Relaxed structures from a DFT study of Mg on In's site next to a vacancy of O in In2O3 (Ia-3); on the In site with 6 O at a mean 2.19 Å

They can include metastable forms, forms that only their symmetry keeps from distorting, and reference structures, such as a clean host or a free molecule. Many lattices were held, and may come from another functional. Learned potentials proposed many of the starting structures, and made any amorphous part.

A supercell with the defect (63 In, 1 Mg and 95 O atoms, charge +2, net moment 1 μB), relaxed in HSE06:
159
Lattice="0 -10.157 -10.157 0 -10.157 10.157 -10.157 0 10.157" pbc="T T T"
In -2.191 -10.139 -7.618
In 0 -7.611 -7.284
O -0.945 -11.565 -6.39
O -1.414 -8.796 -6.045
In -2.562 -12.338 -5.099
In -0.01 -10.125 -5.051
O -1.472 -13.934 -4.14
O -3.649 -8.812 -4.102
O -0.976 -6.496 -3.754
O -4.098 -11.574 -3.734
O -1.331 -11.134 -3.645
In -0.075 -12.79 -3.034
In -2.203 -15.255 -2.549
In -2.893 -10.157 -2.531
In -2.217 -5.067 -2.544
In -0.002 -17.791 -2.214
In -5.075 -12.692 -2.197
In -0.022 -7.616 -2.218
O -3.67 -14.241 -1.412
O -6.426 -11.135 -1.413
O -1.317 -9.216 -1.397
O -0.829 -13.659 -1.324
O -4.105 -8.74 -1.342
O -0.999 -3.666 -1.348
O -1.419 -16.53 -0.983
O -3.66 -11.493 -0.967
O -1.431 -6.431 -0.989
In -5.052 -15.22 0.002
In -2.512 -12.997 -0.007
In -7.622 -12.36 0.001
In -5.093 -10.166 0.008
In -2.58 -7.939 -0.012
In -5.093 -5.094 0.017
In -0.013 -5.086 0
In -2.565 -2.878 0.006
In -0.034 -10.006 0.15
O -3.631 -16.551 0.97
O -1.424 -11.428 0.975
O -6.514 -8.84 0.977
O -3.663 -6.416 0.974
O -1.44 -1.339 0.977
O -0.963 -18.884 1.338
O -4.121 -3.659 1.344
O -1.236 -14.206 1.382
O -4.047 -13.794 1.351
O -6.056 -11.599 1.368
O -8.824 -11.136 1.419
O -3.751 -9.187 1.423
O -1.028 -8.656 1.385
O -6.411 -6.097 1.433
O -1.348 -4.105 1.419
In -0.019 -12.608 2.199
In -5.079 -7.631 2.204
In -0.006 -2.538 2.198
In -2.855 -15.21 2.533
In -7.289 -10.173 2.547
In -2.889 -5.076 2.535
In -2.244 -10.12 2.585
In -5.086 -12.706 2.898
In -5.065 -2.528 2.893
O -1.335 -16.183 3.632
O -1.343 -6.049 3.65
O -4.095 -16.642 3.734
O -6.42 -14.261 3.687
O -0.995 -11.559 3.738
O -3.759 -11.132 3.674
O -8.815 -9.194 3.686
O -6.054 -8.747 3.735
O -4.106 -6.5 3.737
O -6.416 -4.105 3.663
O -3.723 -0.952 3.66
O -9.181 -13.8 3.753
O -3.662 -13.888 4.119
O -1.416 -8.808 4.12
O -8.74 -6.413 4.099
O -3.658 -3.728 4.1
O -6.547 -11.497 4.161
In -5.078 -20.307 5.076
In -2.546 -17.419 5.073
In -5.078 -15.241 5.09
In -0.006 -15.224 5.052
In -7.612 -13.052 5.115
In -2.561 -12.35 5.104
In -0.006 -10.158 5.085
In -5.072 -10.15 5.077
In -7.599 -7.932 5.053
In -2.544 -7.272 5.074
In -5.075 -5.07 5.076
In -7.608 -2.878 5.068
O -6.503 -16.583 6.048
O -1.416 -13.892 6.035
O -6.496 -6.411 6.044
O -3.647 -8.809 6.052
O -8.736 -11.522 6.319
O -4.144 -11.572 6.443
O -9.153 -8.724 6.426
O -0.971 -6.504 6.416
O -6.046 -3.652 6.427
O -6.421 -19.352 6.497
O -3.74 -16.203 6.507
O -8.826 -14.302 6.471
O -6.077 -13.826 6.49
O -1.363 -11.131 6.508
O -6.372 -9.143 6.49
O -3.737 -6.039 6.496
O -8.812 -4.114 6.455
In -5.083 -17.78 7.272
In -0.008 -12.701 7.271
In -5.051 -7.586 7.276
In -7.283 -15.264 7.635
In -2.899 -10.151 7.624
In -7.844 -10.048 7.599
In -7.273 -5.076 7.609
In -5.13 -12.671 7.989
O -8.822 -16.234 8.717
O -3.792 -14.244 8.734
O -1.358 -9.167 8.739
O -8.811 -6.095 8.724
O -6.054 -16.671 8.819
O -6.586 -11.204 8.802
O -4.125 -8.733 8.821
O -6.041 -6.486 8.814
O -9.192 -1.434 8.809
O -8.745 -18.983 9.171
O -3.718 -11.491 9.197
O -8.746 -8.922 9.184
O -6.478 -3.739 9.189
O -6.62 -13.94 9.314
In -10.117 -15.237 10.12
In -7.617 -17.461 10.154
In -0.005 -10.164 10.152
In -5.091 -10.137 10.175
In -2.536 -7.945 10.159
In -7.603 -7.254 10.156
Mg -7.356 -12.345 10.339
O -8.445 -13.952 10.938
O -6.519 -8.797 11.115
O -8.741 -3.747 11.126
O -8.801 -11.227 11.371
O -9.18 -16.634 11.493
O -6.002 -11.533 11.544
O -9.176 -6.513 11.484
O -3.734 -9.156 11.583
O -6.402 -6.029 11.58
In -5.07 -7.598 12.36
In -7.912 -15.276 12.704
In -7.267 -10.167 12.671
In -7.949 -5.068 12.69
In -10.148 -7.599 13.057
O -9.16 -13.8 13.764
O -8.828 -9.232 13.753
O -6.054 -8.734 13.88
O -8.719 -6.437 14.246
O -6.503 -11.495 14.265
In -7.605 -7.978 15.222
In -10.154 -5.115 15.204
O -8.75 -11.512 16.196
O -9.179 -8.74 16.552
In -7.961 -10.171 17.768
